Relaxed structures: amorphous SiO2/HfO2 with an oxide layer of 50% Li and 50% Te

Each slab has the added oxide between SiO2 below and HfO2 above. Learned potentials melted, quenched and relaxed it. DFT then relaxed only its middle, for up to 12 steps.

A slab (Hf24Li4O106Si24Te4), relaxed in r2SCAN:
162
Lattice="10.5 0 0 0 10.5 0 0 0 29" pbc="T T F"
O 3.771 7.743 5.423
O 9.585 5.311 5.526
O 9.465 2.635 5.649
O 9.933 0.17 5.701
O 1.26 6.575 5.7
O 5.697 9.625 5.703
O 1.648 9.165 5.801
O 7.476 1.032 6.064
Si 2.315 7.725 6.119
O 9.752 8.157 6.079
O 6.062 6.858 6.194
Si 5.131 8.196 6.21
Si 10.224 6.617 6.264
Si 9.016 1.282 6.417
O 4.958 1.707 6.4
Si 0.182 9.459 6.417
Si 6.038 0.501 6.526
Si 9.757 3.975 6.454
O 5.662 4.224 6.768
O 0.708 3.971 7.171
Si 4.71 3.021 7.338
O 3.136 3.356 7.366
Si 5.891 5.716 7.368
O 8.655 4.036 7.643
O 2.402 7.455 7.729
O 9.818 6.382 7.836
O 4.741 8.423 7.78
O 9.345 1.273 8.038
O 0.458 9.829 7.992
O 6.136 0.165 8.086
Si 1.774 3.389 8.237
O 4.539 5.926 8.259
O 7.151 5.95 8.357
Si 8.667 5.42 8.477
Si 3.788 7.325 8.536
O 1.317 1.88 8.667
Si 0.189 0.711 8.826
O 5.104 2.772 8.882
O 2.054 4.216 9.593
Si 5.626 10.425 9.602
O 3.99 10.233 9.787
O 9.144 5.493 10.026
O 3.447 7.647 10.05
O 6.29 9.05 10.168
O 10.411 0.219 10.367
Si 5.243 2.639 10.464
O 5.988 1.198 10.605
O 10.084 8.055 10.627
Si 3.373 9.091 10.782
O 3.714 2.585 11.032
Si 2.705 3.871 11.048
O 5.912 3.971 11.15
Si 9.615 6.564 11.169
Si 0.254 9.385 11.291
O 1.89 9.385 11.276
O 5.792 6.721 11.427
O 3.612 5.166 11.529
Si 5.919 8.338 11.589
Si 5.213 5.275 11.886
O 4.422 8.913 12.018
O 1.598 3.675 12.146
O 0.254 6.038 12.199
O 8.4 6.664 12.247
O 6.937 9 12.633
Li 1.881 5.468 12.933
O 10.348 9.491 12.871
O 5.322 5.149 13.497
Te 0.507 2.801 13.731
O 9.395 4.017 13.746
Hf 9.429 6.083 13.842
Te 3.376 0.616 13.926
Si 7.083 8.733 14.223
O 2.584 9.464 14.314
Si 10.175 8.888 14.415
O 6.097 7.461 14.483
O 8.62 8.229 14.469
O 2.11 1.792 14.635
O 1.284 4.398 14.586
O 0.37 7.404 14.608
O 7.652 5.373 14.738
Si 6.111 5.848 14.737
O 6.649 9.974 15.094
O 10.037 2.276 15.403
O 4.322 0.639 15.545
O 6.947 2.442 15.472
O 2.868 6.776 15.488
O 10.279 10.012 15.531
Hf 8.498 3.613 15.661
Te 3.722 8.383 15.855
O 5.558 5.576 16.193
Hf 1.304 5.7 16.178
O 9.76 5.356 16.269
Hf 6.301 0.901 16.488
Hf 9.844 0.843 17.021
O 2.481 9.25 17.05
O 7.93 0.275 17.44
O 8.783 2.719 17.472
O 4.855 2.178 17.588
O 0.731 7.158 17.555
O 7.865 7.527 17.604
O 4.424 7.571 17.607
Te 3.206 0.695 17.674
O 1.967 4.708 17.761
O 0.966 1.883 17.852
O 4.93 10.218 17.942
Hf 6.176 6.416 17.956
Hf 9.364 6.352 18.142
O 7.631 5.042 18.336
Li 3.254 6.067 18.504
O 10.412 10.01 18.487
Li 8.332 9.226 18.635
O 4.842 5.155 18.874
Hf 1.082 8.516 19.037
Hf 1.077 3.435 19.095
Hf 4.738 3.298 19.241
O 9.996 4.727 19.235
Hf 8.341 3.404 19.29
Hf 4.445 8.766 19.325
O 2.708 10.233 19.356
Li 0.779 0.739 19.644
O 6.512 2.534 19.747
O 2.885 2.57 19.7
O 9.947 7.547 19.719
O 2.848 7.559 19.724
O 6.071 7.659 19.667
O 9.936 2.214 19.829
O 1.122 3.592 21.398
O 4.628 3.591 21.391
O 8.126 3.593 21.394
O 1.127 8.843 21.408
O 4.629 8.844 21.408
O 8.131 8.846 21.409
O 1.127 1.065 21.595
O 4.627 1.064 21.594
O 8.127 1.065 21.602
O 1.129 6.317 21.595
O 4.628 6.317 21.591
O 8.127 6.32 21.596
Hf 2.877 2.181 21.878
Hf 6.377 2.18 21.879
Hf 9.876 2.183 21.883
Hf 2.878 7.434 21.889
Hf 6.378 7.435 21.888
Hf 9.878 7.435 21.89
Hf 1.127 4.846 22.982
Hf 4.627 4.844 22.976
Hf 8.125 4.844 22.98
Hf 1.127 10.099 22.99
Hf 4.626 10.099 22.991
Hf 8.127 10.097 22.994
O 2.878 3.553 23.347
O 6.376 3.55 23.349
O 2.877 0.748 23.412
O 6.374 0.746 23.415
O 9.878 0.748 23.416
O 9.873 3.552 23.355
O 2.879 5.993 23.409
O 6.375 5.992 23.409
O 9.877 5.993 23.41
O 2.877 8.805 23.362
O 6.378 8.802 23.363
O 9.88 8.805 23.365

A slab (Hf24Li4O106Si24Te4), relaxed in r2SCAN:
162
Lattice="10.5 0 0 0 10.5 0 0 0 29" pbc="T T F"
O 0.125 0.099 5.351
O 0.422 7.996 5.409
O 2.744 9.601 5.558
O 8.546 9.056 5.655
O 8.246 1.367 5.776
Si 1.164 9.407 5.817
O 8.871 6.288 5.918
O 7.656 3.997 5.96
Si 9.131 0.048 6.058
Si 9.46 7.758 6.139
O 4.395 0.877 6.508
O 6.388 6.367 6.495
O 4.925 8.612 6.573
Si 7.702 5.45 6.694
Si 3.871 9.848 6.743
Si 7.792 2.586 6.765
O 3.899 6.18 7.215
O 3.931 3.467 7.319
Si 5.206 7.167 7.256
O 6.352 2.299 7.419
O 1.158 9.436 7.428
Si 4.771 2.083 7.551
O 9.299 10.493 7.687
O 9.624 7.905 7.774
O 8.867 2.793 7.976
Si 3.706 4.853 8.151
Si 10.282 9.322 8.235
O 7.91 5.144 8.3
O 3.472 9.816 8.331
O 2.251 5.004 8.85
O 5.641 7.363 8.821
O 4.45 1.598 9.064
Si 8.786 3.986 9.087
O 10.291 4.441 9.243
O 4.791 4.68 9.439
Si 4.378 0.031 9.474
O 5.871 9.924 9.46
Si 6.42 8.371 9.818
O 10.465 9.751 9.795
Li 7.892 10.461 9.753
O 7.958 8.611 9.924
Si 1.19 4.558 9.987
O 7.974 3.596 10.384
O 1.66 3.271 10.826
O 3.762 10.372 10.924
O 0.934 5.724 11.07
Te 4.727 3.811 11.222
O 5.732 7.876 11.216
O 6.056 2.514 11.29
O 1.122 8.196 11.449
Si 0.3 9.556 11.358
O 7.895 0.993 11.745
Si 7.825 2.662 11.721
O 9.684 2.726 11.786
O 1.397 0.146 11.9
Si 1.31 6.789 12.161
O 5.586 5.067 12.293
Si 2.978 10.456 12.306
O 9.578 9.673 12.408
Te 0.806 2.622 12.628
Si 6.484 7.855 12.625
O 2.85 6.574 12.666
Si 8.196 10.377 12.892
O 7.633 6.795 12.96
O 6.968 9.352 12.955
O 3.413 1.177 13.238
O 7.616 3.361 13.153
O 3.243 9.109 13.151
O 1.12 4.396 13.51
O 0.347 6.907 13.499
Si 3.656 7.62 13.583
O 5.263 7.471 13.677
Hf 7.039 5.1 13.796
O 8.277 0.38 14.448
O 10.3 2.134 14.357
O 9.067 5.07 14.698
Te 0.325 5.527 14.801
O 4.806 3.268 14.888
Hf 3.937 1.512 15.141
O 3.227 7.451 15.166
O 5.777 0.666 15.403
Si 7.341 0.923 15.666
O 2.107 2.336 15.712
O 6.557 5.22 15.725
Si 0.504 1.934 15.771
O 7.547 2.491 16.044
O 3.179 10.284 16.133
Te 4.43 8.552 16.232
Li 8.888 3.819 16.302
O 0.293 0.476 16.442
Hf 5.882 3.509 16.523
Li 9.33 9.322 16.491
O 0.132 3.104 16.867
O 7.828 0.123 17.027
O 4.183 2.321 17.294
O 0.426 8.422 17.304
O 5.291 7.198 17.358
Hf 1.656 9.926 17.606
Hf 2.181 3.183 17.728
O 8.637 5.01 17.691
O 8.348 7.978 17.695
O 3.193 8.391 17.715
O 3.04 4.947 17.77
Hf 7.187 6.372 18.078
Li 2.101 6.63 18.196
O 5.971 4.502 18.259
Si 7.149 0.118 18.55
O 2.04 1.292 18.5
O 5.984 9.501 18.65
O 6.258 1.472 18.759
Hf 9.858 8.105 19.034
O 0.46 6.423 19.051
Hf 4.296 1.327 19.181
O 0.825 3.363 19.323
Hf 9.783 4.804 19.282
Hf 4.404 5.059 19.305
Hf 4.615 8.199 19.324
O 0.382 10.019 19.29
Hf 10.351 1.543 19.474
O 8.364 10.37 19.605
O 8.849 2.916 19.738
O 3.554 3.144 19.719
O 5.854 6.616 19.678
O 3.51 10.038 19.74
O 8.498 6.502 19.79
O 3.253 6.684 19.784
O 4.507 1.343 21.393
O 9.759 1.344 21.405
O 4.507 4.85 21.398
O 9.758 4.846 21.406
O 4.506 8.342 21.395
O 9.759 8.341 21.405
O 1.98 1.343 21.591
O 7.232 1.344 21.595
O 1.977 4.846 21.585
O 7.233 4.845 21.595
O 1.977 8.34 21.591
O 7.231 8.344 21.597
Hf 3.096 3.095 21.873
Hf 8.349 3.094 21.885
Hf 3.097 6.594 21.878
Hf 8.349 6.596 21.889
Hf 3.095 10.092 21.875
Hf 8.347 10.094 21.887
Hf 0.514 1.342 22.986
Hf 5.757 1.343 22.979
Hf 0.515 4.843 22.986
Hf 5.761 4.844 22.983
Hf 0.512 8.341 22.989
Hf 5.757 8.343 22.983
O 4.464 3.095 23.347
O 4.464 10.095 23.348
O 1.662 3.096 23.402
O 6.906 3.094 23.407
O 9.719 3.094 23.36
O 1.661 6.589 23.409
O 4.463 6.603 23.356
O 6.905 6.592 23.411
O 9.716 6.599 23.365
O 1.662 10.091 23.408
O 6.906 10.094 23.411
O 9.72 10.095 23.358

A slab (Hf24Li4O106Si24Te4), relaxed in r2SCAN:
162
Lattice="10.5 0 0 0 10.5 0 0 0 29" pbc="T T F"
O 7.008 1.477 5.432
O 7.602 4.289 5.465
O 7.91 9.407 5.517
O 3.692 1.853 5.632
O 3.615 4.779 5.732
O 8.846 6.849 5.69
O 2.352 7.379 5.807
O 5.194 10.15 5.836
O 0.074 8.82 6.04
O 2.514 9.981 6.134
Si 6.789 10.482 6.076
Si 7.038 2.917 6.201
Si 9.007 8.393 6.243
Si 7.943 5.652 6.337
Si 3.836 0.393 6.386
Si 3.943 3.288 6.386
Si 1.629 8.667 6.528
Si 2.973 6.073 6.555
O 6.534 6.389 6.649
O 5.534 3.272 6.742
O 1.665 5.462 7.306
O 8.116 2.613 7.367
O 2.869 3.189 7.616
O 4.109 6.675 7.561
O 8.678 5.124 7.701
O 6.96 10.434 7.697
O 8.649 8.45 7.841
O 0.127 3.354 7.92
O 3.984 0.674 7.991
Si 5.672 6.67 7.98
Si 1.584 4.051 8.084
Si 9.042 3.619 8.215
O 1.655 8.47 8.154
Si 7.398 9.168 8.617
O 6.181 8.06 8.676
O 5.913 5.393 8.948
Si 0.899 8.101 9.537
Si 3.849 0.886 9.597
O 8.283 3.753 9.632
O 10.416 6.819 9.697
O 1.643 4.043 9.764
O 2.422 1.559 9.986
Si 7.093 4.86 10.012
O 0.071 9.423 9.984
O 7.892 9.639 10.057
O 3.859 9.87 10.165
O 5.098 1.692 10.277
O 10.328 2.121 10.585
O 7.982 6.052 10.633
O 2.152 7.791 10.553
Si 1.4 2.632 10.657
Si 9.251 9.416 10.936
O 6.179 4.018 11.045
Si 9.503 6.511 11.087
Si 3.225 8.838 11.203
O 7.611 1.843 11.287
Si 6.096 2.44 11.357
Li 1.813 5.47 11.433
Si 9.171 1.714 11.687
O 9.175 8.009 11.693
O 4.374 7.905 11.817
O 9.336 0.123 11.976
O 10.369 5.668 12.105
O 1.697 3.008 12.173
O 2.404 9.71 12.318
O 5.567 2.36 12.883
O 3.842 5.624 12.999
O 9.467 2.507 13.08
Si 4.385 7.156 13.267
O 4.863 0.034 13.834
O 0.835 0.652 13.824
O 5.879 7.339 13.821
O 0.569 8.275 13.839
Te 6.586 9.354 13.837
Li 0.466 5.945 13.865
Te 0.63 2.471 14.021
Si 5.674 1.418 14.223
O 3.25 7.896 14.169
Te 2.077 9.465 14.164
O 7.19 0.763 14.428
Te 3.503 4.533 14.587
O 8.307 8.398 14.55
O 1.791 5.102 14.864
Si 9.833 8.139 14.961
Li 8.923 0.572 15.467
O 5.131 2.242 15.486
O 9.958 6.605 15.532
Li 6.859 7.297 15.63
O 6.051 9.098 15.643
O 10.114 2.178 15.734
O 4.477 5.717 15.664
O 10.27 9.329 15.98
O 3.756 0.466 17.43
O 6.292 0.628 17.414
O 3.492 3.867 17.401
O 8.674 4.138 17.405
O 6.072 7.291 17.439
Hf 5.164 9.305 17.424
Hf 5.067 2.288 17.535
O 6.002 4.13 17.498
Hf 9.813 5.886 17.476
O 8.637 7.63 17.543
O 3.616 7.754 17.495
O 9.139 0.571 17.7
Hf 9.991 2.551 17.684
Hf 4.758 5.77 17.694
Hf 10 9.136 17.955
O 0.633 4.42 18.052
O 0.636 7.244 18.216
O 1.263 2.028 18.553
O 1.248 9.585 18.81
Hf 2.603 0.563 19.038
Hf 7.536 0.597 19.016
Hf 2.325 3.86 18.96
Hf 7.375 4.102 19.043
Hf 2.404 7.768 19.008
Hf 7.322 7.456 19.089
O 6.37 9.288 19.065
O 6.372 2.31 19.213
O 3.271 5.795 19.303
O 6.16 5.77 19.416
O 8.81 5.827 19.428
O 3.668 2.309 19.502
O 8.886 2.42 19.48
O 3.691 9.338 19.563
O 8.828 9.294 19.585
O 2.44 0.582 21.171
O 7.689 0.565 21.171
O 2.44 4.076 21.164
O 7.69 4.066 21.165
O 2.439 7.584 21.168
O 7.689 7.568 21.169
O 4.969 0.573 21.364
O 10.219 0.575 21.366
O 4.969 4.073 21.36
O 10.219 4.073 21.366
O 4.969 7.576 21.362
O 10.217 7.578 21.368
Hf 3.854 2.324 21.649
Hf 3.857 5.825 21.646
Hf 9.105 2.322 21.652
Hf 9.107 5.822 21.651
Hf 3.852 9.325 21.653
Hf 9.103 9.325 21.655
Hf 1.19 0.578 22.758
Hf 6.438 0.568 22.755
Hf 1.194 4.075 22.753
Hf 6.442 4.068 22.75
Hf 1.192 7.578 22.755
Hf 6.44 7.569 22.753
O 2.487 2.331 23.126
O 7.734 2.317 23.123
O 2.49 5.828 23.119
O 7.739 5.812 23.123
O 2.485 9.329 23.128
O 7.734 9.313 23.129
O 0.044 2.327 23.183
O 5.293 2.321 23.177
O 0.049 5.827 23.177
O 5.296 5.822 23.174
O 0.042 9.33 23.184
O 5.292 9.321 23.181

A slab (Hf24Li4O106Si24Te4), relaxed in r2SCAN:
162
Lattice="10.5 0 0 0 10.5 0 0 0 29" pbc="T T F"
O 0.666 5.363 5.319
O 9.705 2.914 5.4
O 2.442 7.147 5.688
O 10.183 0.298 5.827
O 4.953 0.424 5.759
O 7.594 1.298 5.839
O 0.193 8.203 5.925
O 2.316 9.972 5.925
Si 10.303 4.247 6.134
Si 0.956 6.766 6.142
Si 9.18 1.547 6.177
O 4.221 5.457 6.167
O 5.508 2.968 6.294
Si 6.073 1.426 6.441
O 6.653 5.391 6.432
O 4.506 8.368 6.387
Si 0.749 9.684 6.391
Si 3.874 9.891 6.462
O 9.153 5.271 6.593
Si 3.725 6.947 6.624
Si 5.353 4.503 6.811
Si 7.882 5.614 7.437
O 0.578 3.699 7.455
O 0.909 6.389 7.741
O 9.308 1.839 7.776
O 6.154 0.969 8.007
O 0.769 9.697 8.024
O 3.804 10.355 8.026
O 7.91 7.113 8.088
O 3.369 6.848 8.22
O 5.13 4.514 8.432
Si 10.492 2.656 8.551
O 7.689 4.542 8.659
O 1.204 1.643 8.929
Si 2.011 6.292 8.927
Si 4.909 0.551 8.976
Li 10.147 7.506 9.093
Si 0.826 0.144 9.347
Si 6.311 4.583 9.541
O 2.219 4.842 9.606
O 4.328 1.874 9.675
O 9.921 3.435 9.81
Si 7.539 7.128 9.789
O 9.793 0.141 9.855
O 6.335 6.104 10.128
O 1.361 7.255 10.071
O 5.344 10.039 10.139
O 8.965 6.643 10.442
O 7.237 8.522 10.453
O 6.194 3.451 10.645
O 1.769 10.279 10.597
Si 4.894 2.517 11.081
O 7.69 0.374 11.232
Si 2.46 4.439 11.196
Si 6.506 9.771 11.233
Si 9.268 0.439 11.372
Si 10.082 3.407 11.421
O 3.75 3.59 11.495
O 1.143 3.686 11.747
Si 1.57 7.041 11.724
O 9.691 1.919 11.912
O 2.662 5.883 11.923
O 9.133 4.537 12.045
Si 9.148 6.183 12.075
Si 1.361 9.888 12.134
O 5.248 1.461 12.173
O 10.214 9.892 12.222
O 2.034 8.434 12.303
O 0.191 6.596 12.366
O 6.054 9.479 12.764
O 8.15 6.831 13.077
O 1.933 0.282 13.329
O 7.915 0.337 13.924
Te 5.808 0.394 14.131
O 4.127 9.808 14.38
Si 2.577 10.122 14.709
Te 9.466 0.97 14.812
Te 7.282 5.729 14.976
O 1.945 8.643 14.966
O 6.541 7.341 15.476
O 8.833 2.483 15.586
Li 4.926 8.379 15.659
O 6.068 10.105 15.948
O 2.249 0.536 15.964
Li 7.596 8.91 15.963
O 6.022 4.651 16.067
Te 0.885 7.497 16.118
O 9.279 10.133 16.158
O 8.711 5.778 16.257
Li 7.298 2.851 16.449
O 2.371 6.401 16.434
O 1.006 8.839 17.579
O 4.119 1.215 17.826
O 7.416 1.232 17.827
O 3.97 9.193 17.809
Hf 2.323 0.148 17.946
O 3.837 3.93 17.902
O 0.315 6.494 17.86
O 7.549 9.161 17.947
O 0.423 1.036 17.989
O 7.558 3.849 17.993
O 0.498 4.026 18.016
Hf 5.683 4.991 18.002
Hf 5.726 10.461 18.046
Hf 9.104 0.131 18.16
Hf 2.249 5.23 18.235
Hf 9.13 5.247 18.251
O 4.344 6.413 18.433
O 7.122 6.314 18.545
Hf 0.476 2.585 19.436
Hf 3.995 2.56 19.426
Hf 0.511 7.87 19.44
Hf 3.837 8.024 19.435
O 2.27 1.496 19.547
Hf 7.443 2.549 19.506
Hf 7.622 7.941 19.491
O 2.163 6.723 19.628
O 5.74 1.346 19.696
O 9.175 1.498 19.704
O 9.291 6.748 19.707
O 5.716 8.994 19.815
O 2.184 9.297 19.84
O 9.365 9.288 19.781
O 2.247 3.991 19.946
O 5.703 3.961 19.857
O 9.222 4.005 19.942
O 0.48 2.845 21.578
O 3.983 2.842 21.573
O 7.482 2.846 21.573
O 0.489 8.095 21.56
O 3.983 8.094 21.571
O 7.482 8.096 21.564
O 0.487 0.125 21.757
O 3.988 0.121 21.77
O 7.484 0.123 21.764
O 0.488 5.37 21.762
O 3.986 5.37 21.763
O 7.486 5.373 21.761
Hf 2.235 9.507 22.049
Hf 9.236 9.511 22.043
Hf 2.237 4.254 22.057
Hf 5.736 4.256 22.052
Hf 9.235 4.258 22.058
Hf 5.736 9.508 22.054
Hf 0.489 6.847 23.146
Hf 7.487 6.846 23.149
Hf 0.485 1.59 23.158
Hf 3.987 1.593 23.159
Hf 7.486 1.594 23.157
Hf 3.987 6.841 23.154
O 2.235 2.886 23.533
O 5.734 2.887 23.528
O 9.229 2.89 23.535
O 2.23 8.139 23.524
O 5.739 8.136 23.526
O 9.237 8.141 23.514
O 2.232 0.444 23.577
O 5.739 0.445 23.585
O 9.238 0.446 23.574
O 2.238 5.696 23.578
O 5.737 5.694 23.577
O 9.238 5.701 23.576

A slab (Hf24Li4O106Si24Te4), relaxed in r2SCAN:
162
Lattice="10.5 0 0 0 10.5 0 0 0 29" pbc="T T F"
O 6.724 8.22 5.239
O 9.567 7.525 5.261
O 1.742 6.793 5.716
O 4.538 7.1 5.76
Si 8.147 7.855 6.028
Si 0.199 6.823 6.239
Si 5.357 8.448 6.177
O 7.968 3.675 6.409
O 10.166 5.298 6.488
Si 3.17 6.574 6.488
O 4.016 9.436 6.519
O 6.979 1.038 6.701
O 5.403 3.307 6.689
O 3.407 5.007 6.74
O 8.493 9.266 6.81
O 7.877 6.436 6.873
Si 6.842 2.643 7.037
Si 8.683 5.002 7.094
O 6.141 8.973 7.534
Si 7.304 10.127 7.522
O 0.11 7.643 7.641
Si 4.506 4.257 7.656
O 3.148 7.397 7.893
Si 3.329 9.028 7.968
O 1.824 9.548 8.217
O 6.963 2.756 8.647
O 5.345 5.358 8.569
O 3.683 3.305 8.667
O 8.854 4.557 8.668
Si 0.592 8.653 8.804
O 7.638 0.006 9.049
O 9.391 1.949 9.294
O 4.172 9.455 9.284
O 10.077 9.801 9.288
Si 8.359 3.224 9.457
Si 9.03 0.415 9.74
Si 5.328 5.849 10.115
O 0.993 7.803 10.113
O 6.935 6.045 10.224
Si 3.732 3.23 10.317
O 4.718 7.294 10.653
Si 4.636 8.945 10.725
O 2.166 3.239 10.779
O 4.566 4.574 10.842
O 4.314 1.854 11.045
O 9.494 6.347 11.021
O 8.312 3.534 11.076
O 6.003 9.708 11.18
O 8.572 0.254 11.284
Si 7.942 6.568 11.352
Si 0.321 7.252 11.491
O 7.894 8.146 11.603
O 3.54 9.707 11.681
Si 7.485 9.682 11.852
O 10.441 2.426 12.139
O 1.355 6.137 12.102
Si 3.795 0.756 12.194
Si 1.54 2.703 12.172
Si 9.155 3.39 12.491
O 7.263 5.787 12.645
O 10.482 8.322 12.616
O 2.331 1.363 12.651
O 9.845 4.726 13.155
O 1.794 3.86 13.29
Si 0.92 5.242 13.377
O 7.57 9.866 13.44
O 4.719 0.56 13.502
Li 8.933 8.365 13.633
O 8.151 2.885 13.684
O 5.673 7.901 13.896
Te 6.48 6.281 14.304
Hf 5.905 9.864 14.629
Te 1.258 9.1 14.729
O 0.959 5.962 14.792
O 8.108 6.875 14.91
O 0.942 0.405 15.147
Li 9.556 5.632 15.152
O 9.947 8.642 15.236
O 3.568 3.215 15.309
O 6.516 1.213 15.402
Te 8.32 2.35 15.605
Te 1.901 2.252 15.655
O 4.634 9.472 16.07
O 6.884 3.558 16.235
O 9.62 3.842 16.156
Li 1.923 6.572 16.224
Hf 5.014 2.247 16.287
O 7.456 9.161 16.312
O 2.015 8.559 16.389
Si 8.961 8.532 16.543
O 3.166 1.134 16.554
O 9.144 7.141 17.36
O 1.406 2.818 17.501
O 9.506 9.741 17.563
O 5.338 6.189 17.737
Hf 3.506 9.761 17.66
O 8.041 1.475 17.791
O 1.532 5.619 17.836
O 5.226 0.918 17.888
O 4.836 3.472 17.88
Hf 10.449 4.356 17.943
Hf 6.515 4.635 18.128
Hf 6.941 10.069 18.185
O 1.468 10.476 18.292
Li 3.232 4.5 18.439
O 8.501 4.808 18.389
O 5.235 9.056 18.654
O 3.043 8.093 18.808
Si 0.071 9.79 18.774
O 7.673 8.541 19.219
Hf 8.643 6.856 19.349
Hf 1.615 1.768 19.412
O 10.31 2.964 19.421
Hf 1.641 6.845 19.444
Hf 4.95 7.206 19.376
O 0.148 8.309 19.418
Hf 4.855 2.064 19.537
Hf 8.376 2.191 19.572
O 3.097 3.035 19.663
O 6.649 3.244 19.661
O 10.149 0.433 19.888
O 3.389 0.533 19.856
O 10.376 5.735 19.886
O 3.4 5.848 19.942
O 6.75 5.986 19.859
O 6.912 0.645 19.97
O 1.57 1.698 21.577
O 5.082 1.699 21.574
O 8.575 1.705 21.574
O 1.579 6.947 21.569
O 5.074 6.95 21.572
O 8.574 6.952 21.569
O 1.576 4.418 21.765
O 5.075 4.42 21.762
O 8.575 4.425 21.769
O 1.573 9.67 21.766
O 5.074 9.672 21.771
O 8.574 9.675 21.765
Hf 3.324 0.284 22.057
Hf 6.824 0.29 22.059
Hf 10.324 0.29 22.058
Hf 3.325 5.536 22.052
Hf 6.824 5.538 22.052
Hf 10.326 5.536 22.052
Hf 1.574 2.951 23.16
Hf 5.076 2.953 23.156
Hf 8.575 2.952 23.16
Hf 1.573 8.198 23.155
Hf 5.074 8.199 23.158
Hf 8.573 8.202 23.154
O 3.327 1.655 23.526
O 6.829 1.657 23.534
O 10.322 1.657 23.535
O 3.325 6.903 23.527
O 6.823 6.907 23.526
O 10.327 6.906 23.523
O 3.325 4.097 23.582
O 6.822 4.101 23.581
O 10.326 4.099 23.583
O 3.321 9.346 23.585
O 6.825 9.348 23.584
O 10.322 9.347 23.582

A slab (Hf24Li4O106Si24Te4), relaxed in r2SCAN:
162
Lattice="10.5 0 0 0 10.5 0 0 0 29" pbc="T T F"
O 8.241 4.316 5.259
O 5.349 4.508 5.392
O 0.232 5.026 5.378
O 10.277 2.437 5.781
O 2.716 5.594 5.792
O 0.695 7.567 5.849
Si 9.689 3.949 5.965
O 0.072 10.287 6.027
Si 6.854 4.629 6.074
O 8.18 1.117 6.221
Si 1.188 6.043 6.196
O 2.595 9.152 6.208
Si 3.985 4.705 6.317
O 5.634 1.477 6.441
Si 0.996 9.025 6.515
Si 9.772 1.103 6.579
O 3.477 3.138 6.556
O 6.851 6.189 6.584
O 5.046 8.304 7.02
Si 7.044 1.832 7.136
O 6.988 3.467 7.225
Si 4.295 1.884 7.253
Si 3.743 9.258 7.357
Si 5.669 6.847 7.523
O 3.729 0.395 7.57
O 9.613 4.097 7.592
O 4.532 5.652 7.568
O 0.929 5.877 7.807
O 0.747 9.041 8.126
O 9.845 1.242 8.23
O 7.288 1.22 8.632
O 4.702 2.615 8.637
Si 10.188 5.199 8.63
O 3.22 8.6 8.75
O 8.946 6.193 8.915
O 6.398 7.083 8.948
Si 8.699 1.259 9.434
Si 1.725 8.71 9.358
O 2.611 3.585 9.818
Si 7.624 6.475 9.821
O 0.243 4.516 10.005
Si 4.075 2.93 10.057
O 1.294 7.343 10.095
O 8.853 2.558 10.418
O 8.536 0.009 10.49
O 1.729 9.846 10.521
O 7.131 5.145 10.573
O 4.253 1.452 10.713
Si 1.53 4.089 10.927
O 4.797 4.066 10.906
O 7.981 7.554 10.965
Si 6.123 4.514 11.688
Si 1.253 6.988 11.675
O 1.787 5.467 11.816
Si 7.952 0.067 12.026
O 1.606 2.833 11.962
Si 8.448 2.823 11.991
Si 2.345 9.692 12.013
O 6.322 0.323 12.14
Si 4.749 0.752 12.075
O 3.985 9.785 12.098
O 6.868 3.139 12.155
O 10.284 7.281 12.248
Si 8.708 7.649 12.402
O 2.199 8.101 12.454
O 9.235 4.108 12.623
O 8.654 1.368 12.725
O 8.431 9.222 12.809
O 1.727 0.363 12.919
O 5.735 5.442 12.907
Li 4.305 8.065 13.091
O 3.96 1.688 13.167
Si 2.283 1.927 13.191
O 8.197 6.641 13.547
Te 9.158 4.989 14.41
O 1.839 2.536 14.548
O 4.839 7.583 14.708
Hf 5.559 5.846 14.894
O 9.025 3.132 15.076
Li 0.207 2.359 15.172
O 3.676 5.205 15.296
O 7.58 5.094 15.451
O 5.608 3.562 15.807
Li 3.307 6.942 16.042
Te 9.557 9.927 16.079
O 0.37 8.618 16.201
Te 3.727 3.532 16.32
O 0.043 0.972 16.355
Hf 7.514 2.926 16.49
O 6.921 1.114 16.866
O 5.639 6.37 16.963
O 2.438 7.119 17.762
O 4.198 2.193 17.943
Te 5.952 8.223 17.874
O 9.236 9.775 17.934
O 9.191 2.839 17.951
O 1.604 3.181 18.005
O 3.951 4.621 17.956
Hf 0.874 8.211 18.228
O 6.704 3.467 18.286
O 10.275 6.548 18.32
Hf 0.506 1.632 18.368
O 4.351 9.924 18.407
O 1.385 10.235 18.372
O 7.406 7.076 18.501
Hf 5.697 1.002 18.561
Li 0.625 4.781 18.691
Hf 5.896 5.282 18.702
O 6.717 9.547 19.177
O 5.005 7.33 19.309
Hf 3.16 3.213 19.556
Hf 3.083 6.497 19.627
Hf 8.308 3.209 19.745
Hf 8.902 6.486 19.732
Hf 2.915 10.307 19.744
O 7.29 1.398 19.847
Hf 8.51 10.212 19.794
O 1.958 1.588 19.933
O 2.05 4.902 19.934
O 7.398 5.043 20.037
O 2.178 8.33 19.982
O 9.814 1.342 20.083
O 9.836 4.688 20.184
O 4.626 4.856 20.227
O 9.681 8.421 20.166
O 4.522 1.346 20.253
O 3.448 3.111 21.842
O 8.697 3.105 21.842
O 3.447 6.606 21.841
O 8.696 6.609 21.841
O 3.446 10.105 21.84
O 8.696 10.107 21.843
O 0.727 3.106 22.038
O 5.976 3.106 22.04
O 0.725 6.602 22.038
O 5.975 6.608 22.037
O 0.723 10.105 22.038
O 5.976 10.107 22.038
Hf 4.864 1.356 22.323
Hf 10.112 1.356 22.324
Hf 4.862 4.857 22.325
Hf 10.112 4.854 22.325
Hf 4.862 8.357 22.324
Hf 10.111 8.353 22.324
Hf 2.2 3.105 23.428
Hf 7.449 3.106 23.429
Hf 2.199 6.603 23.428
Hf 7.448 6.606 23.427
Hf 2.198 10.104 23.425
Hf 7.45 10.106 23.429
O 3.496 1.357 23.793
O 8.746 1.359 23.8
O 3.495 4.859 23.8
O 8.743 4.857 23.797
O 1.055 8.354 23.848
O 3.497 8.356 23.799
O 8.747 8.356 23.8
O 1.054 1.356 23.851
O 6.304 1.356 23.854
O 1.053 4.854 23.855
O 6.302 4.858 23.852
O 6.305 8.359 23.851
